Relaxed crystal structures

Ir2TlP2 (I4/mmm), relaxed in r2SCAN+rVV10:
{"group": "I4/mmm", "cell": {"a": 3.911, "c": 12.947}, "sites": [["Tl", "2a", 0, 0, 0], ["Ir", "4d", 0, 0.5, 0.25], ["P", "4e", 0, 0, 0.3492]]}

Ir2InP2 (I4/mmm), relaxed in r2SCAN+rVV10:
{"group": "I4/mmm", "cell": {"a": 3.899, "c": 12.841}, "sites": [["In", "2a", 0, 0, 0], ["Ir", "4d", 0, 0.5, 0.25], ["P", "4e", 0, 0, 0.3508]]}
